Relaxed point defects in AcIr4B4 (P-1)

Each is one defect in a periodic cell, named by the atoms that it adds and removes. Nearby atoms may have rearranged, and its site needn't be the most stable one. Unless it was free, the lattice is the bulk crystal's, which may come from another functional.

One interstitial H atom (Ac2B8HIr8), relaxed in r2SCAN with the lattice free:
19
Lattice="-1.2098 4.7093 -3.6162 4.9356 -1.4046 -3.464 -1.9575 -2.5836 -7.1005" pbc="T T T"
Ir 2.856 0.487 -10.428
B 1.253 1.812 -9.955
Ir -0.812 2.014 -9.429
B 2.901 -1.095 -9.065
B -2.165 0.547 -8.673
Ir 1.573 -2.574 -8.311
H 2.512 1.848 -7.97
B -0.484 -2.384 -7.806
Ir -2.081 -1.049 -7.339
Ac 0.876 0.298 -7.012
Ir 3.783 2.034 -6.9
B 2.183 3.297 -6.345
Ir 0.145 3.332 -5.885
B 3.852 0.154 -5.734
B -1.038 1.806 -4.971
Ir 2.615 -1.338 -4.778
B 0.587 -1.219 -4.268
Ir -1.028 -0.024 -3.8
Ac 1.818 1.682 -3.558
